Relaxed structures: Pbca HfO2(010) on Pcca BiGaO3(100)

2 cells of HfO2(010) on 1 of BiGaO3(100), with [001] along [010]; the film is strained by −1.4% and −1.9% in the plane and +1.4% along its normal. The learned potential PET-MAD placed the film on the substrate, for up to three pairs of terminations. DFT then relaxed up to 6 Å on each side of the interface, with the rest of the substrate held and the rest of the film rigid, and the same atoms of each slab alone.

The interface (14 Bi, 14 Ga, 32 Hf and 106 O atoms), relaxed in r2SCAN+rVV10:
166
Lattice="5.1431 0 0 0 9.8779 0 0 0 51.84" pbc="T T F"
O 3.679 4.163 6.714
O 3.116 6.975 6.821
O 1.654 9.649 6.837
Bi 4.786 5.827 7.167
Bi 0.261 1.045 7.599
Ga 2.668 8.46 7.738
Ga 2.75 3.908 8.241
O 4.213 9.347 8.35
O 0.973 4.083 8.418
O 3.402 2.423 9.113
O 3.691 5.306 9.32
O 1.954 7.8 9.344
O 1.083 0.722 9.594
Bi 0.038 8.764 10.332
Ga 2.596 1.407 10.428
Bi 0.042 3.749 10.393
Ga 2.566 6.405 10.399
O 1.085 5.54 11.084
O 3.913 0.478 11.275
O 1.838 2.521 11.725
O 3.322 7.296 11.845
O 3.956 4.435 12.249
O 1.187 9.374 12.249
Bi 0 1.125 13.091
Ga 2.572 3.549 13.091
Bi 0 6.064 13.091
Ga 2.572 8.488 13.091
O 1.187 4.435 13.932
O 3.956 9.374 13.932
O 3.289 2.47 14.444
O 1.854 7.408 14.444
O 1.187 0.504 14.956
O 3.956 5.443 14.956
Ga 2.572 1.39 15.797
Bi 0 3.814 15.797
Ga 2.572 6.329 15.797
Bi 0 8.753 15.797
O 3.956 0.504 16.638
O 1.187 5.443 16.638
O 1.854 2.47 17.151
O 3.289 7.408 17.151
O 3.956 4.435 17.663
O 1.187 9.374 17.663
Bi 0 1.125 18.504
Ga 2.572 3.549 18.504
Bi 0 6.064 18.504
Ga 2.572 8.488 18.504
O 1.187 4.435 19.345
O 3.956 9.374 19.345
O 3.278 2.428 19.83
O 1.926 7.416 19.893
O 3.984 5.443 20.371
O 1.126 0.508 20.471
Ga 2.63 1.332 21.19
Bi 0.022 3.818 21.211
Bi 5.066 8.687 21.183
Ga 2.601 6.315 21.251
O 1.228 5.382 22.01
O 3.866 0.331 22.108
O 2.025 2.415 22.61
O 3.218 7.348 22.732
O 3.913 4.5 22.949
O 0.917 9.017 23.132
Bi 0.368 1.103 23.798
Bi 5.071 6.162 23.802
Ga 2.7 3.559 23.955
Ga 2.488 8.501 24.1
O 1.19 4.153 24.834
O 2.278 0.386 24.864
O 3.673 2.781 25.366
O 1.414 7.419 25.383
O 3.833 7.939 25.379
O 4.063 5.322 25.537
O 4.872 0.514 25.788
Hf 0.007 3.811 26.516
Hf 3.056 1.177 26.588
Hf 2.81 6.417 26.623
Hf 0.14 8.61 26.644
O 1.507 2.5 27.432
O 1.53 5.015 27.508
O 1.654 9.869 27.613
O 4.159 2.493 27.931
O 4.037 7.411 27.933
O 1.378 7.47 27.861
O 4.063 4.952 28.004
O 4.112 9.858 28.082
Hf 0.445 1.266 28.927
Hf 2.657 3.707 28.916
Hf 0.36 6.119 29.025
Hf 2.643 8.664 29.069
O 2.225 1.857 29.877
O 0.903 4.287 29.9
O 2.192 6.757 29.974
O 0.887 9.32 29.968
O 4.776 1.863 30.731
O 3.479 4.333 30.718
O 4.763 6.822 30.752
O 3.441 9.255 30.821
Hf 3.007 1.259 31.704
Hf 0.085 3.725 31.704
Hf 3.007 6.198 31.704
Hf 0.085 8.664 31.704
O 1.493 0.059 32.644
O 1.599 2.527 32.646
O 1.493 4.998 32.644
O 1.599 7.466 32.646
O 4.172 0.038 33.103
O 4.065 2.51 33.102
O 4.172 4.977 33.103
O 4.065 7.449 33.102
Hf 0.436 1.31 34.044
Hf 2.658 3.779 34.044
Hf 0.436 6.249 34.044
Hf 2.658 8.718 34.044
O 2.206 0.704 34.982
O 0.881 3.176 34.979
O 2.206 5.643 34.982
O 0.881 8.115 34.979
O 4.777 0.704 35.819
O 3.453 3.176 35.822
O 4.777 5.643 35.819
O 3.453 8.115 35.822
Hf 3.009 1.311 36.757
Hf 0.086 3.778 36.757
Hf 3.009 6.25 36.757
Hf 0.086 8.717 36.757
O 1.601 0.04 37.697
O 1.494 2.51 37.699
O 1.601 4.979 37.697
O 1.494 7.449 37.699
O 4.065 0.058 38.155
O 4.171 2.527 38.155
O 4.065 4.997 38.155
O 4.171 7.466 38.155
Hf 0.436 1.257 39.096
Hf 2.658 3.727 39.096
Hf 0.436 6.196 39.096
Hf 2.658 8.666 39.096
O 2.211 1.865 40.042
O 0.882 4.334 40.04
O 2.211 6.804 40.042
O 0.882 9.273 40.04
O 4.775 1.881 40.874
O 3.464 4.351 40.875
O 4.775 6.82 40.874
O 3.464 9.289 40.875
Hf 3.051 1.274 41.821
Hf 0.045 3.743 41.822
Hf 3.051 6.212 41.821
Hf 0.045 8.682 41.822
O 1.545 0.011 42.696
O 1.552 2.481 42.697
O 1.545 4.95 42.696
O 1.552 7.42 42.697
O 4.222 0.083 43.27
O 4.018 2.553 43.269
O 4.222 5.022 43.27
O 4.018 7.492 43.269
Hf 0.576 1.373 44.126
Hf 2.519 3.843 44.126
Hf 0.576 6.312 44.126
Hf 2.519 8.782 44.126
O 2.108 0.569 45.111
O 0.987 3.039 45.112
O 2.108 5.508 45.111
O 0.987 7.978 45.112

The strained slab of Pbca HfO2(010) alone (32 Hf and 64 O atoms), relaxed in r2SCAN+rVV10:
96
Lattice="5.1431 0 0 0 9.8779 0 0 0 33.6" pbc="T T F"
O 4.701 0.577 7.12
O 3.525 3.046 7.12
O 4.701 5.516 7.12
O 3.525 7.985 7.12
Hf 3.141 1.351 8.074
Hf 5.086 3.821 8.074
Hf 3.141 6.29 8.074
Hf 5.086 8.76 8.074
O 1.646 0.064 8.944
O 1.437 2.533 8.944
O 1.646 5.003 8.944
O 1.437 7.472 8.944
O 4.119 2.464 9.511
O 4.108 4.934 9.511
O 4.119 7.403 9.511
O 4.108 9.872 9.511
Hf 0.469 1.257 10.383
Hf 2.615 3.727 10.383
Hf 0.469 6.196 10.383
Hf 2.615 8.666 10.383
O 2.2 1.857 11.325
O 0.882 4.326 11.325
O 2.2 6.796 11.325
O 0.882 9.265 11.325
O 4.783 1.84 12.17
O 3.443 4.309 12.17
O 4.783 6.779 12.169
O 3.443 9.248 12.17
Hf 3.002 1.247 13.104
Hf 0.081 3.713 13.103
Hf 3.002 6.186 13.104
Hf 0.081 8.652 13.103
O 1.488 0.047 14.044
O 1.595 2.516 14.046
O 1.488 4.986 14.044
O 1.595 7.455 14.046
O 4.167 0.027 14.503
O 4.061 2.498 14.502
O 4.167 4.966 14.503
O 4.061 7.437 14.502
Hf 0.431 1.298 15.443
Hf 2.654 3.767 15.444
Hf 0.431 6.237 15.443
Hf 2.654 8.706 15.444
O 2.201 0.693 16.382
O 0.877 3.164 16.379
O 2.201 5.631 16.382
O 0.877 8.103 16.379
O 4.773 0.693 17.219
O 3.448 3.164 17.221
O 4.773 5.632 17.219
O 3.448 8.103 17.221
Hf 3.004 1.3 18.156
Hf 0.082 3.767 18.157
Hf 3.004 6.239 18.156
Hf 0.082 8.706 18.157
O 1.596 0.029 19.097
O 1.489 2.499 19.099
O 1.596 4.967 19.097
O 1.489 7.438 19.099
O 4.06 0.046 19.555
O 4.166 2.515 19.555
O 4.06 4.985 19.555
O 4.166 7.454 19.555
Hf 0.431 1.246 20.496
Hf 2.653 3.715 20.496
Hf 0.431 6.185 20.496
Hf 2.653 8.654 20.496
O 2.207 1.853 21.442
O 0.877 4.322 21.44
O 2.207 6.792 21.442
O 0.877 9.261 21.44
O 4.77 1.869 22.274
O 3.459 4.339 22.275
O 4.77 6.808 22.274
O 3.459 9.278 22.275
Hf 3.046 1.262 23.22
Hf 0.041 3.731 23.221
Hf 3.046 6.201 23.22
Hf 0.041 8.67 23.221
O 1.54 0 24.096
O 1.547 2.47 24.096
O 1.54 4.939 24.096
O 1.547 7.408 24.096
O 4.217 0.071 24.67
O 4.013 2.541 24.669
O 4.217 5.01 24.67
O 4.013 7.48 24.669
Hf 0.572 1.362 25.525
Hf 2.514 3.832 25.526
Hf 0.572 6.301 25.525
Hf 2.514 8.771 25.526
O 2.103 0.557 26.511
O 0.982 3.027 26.511
O 2.103 5.496 26.511
O 0.982 7.966 26.511
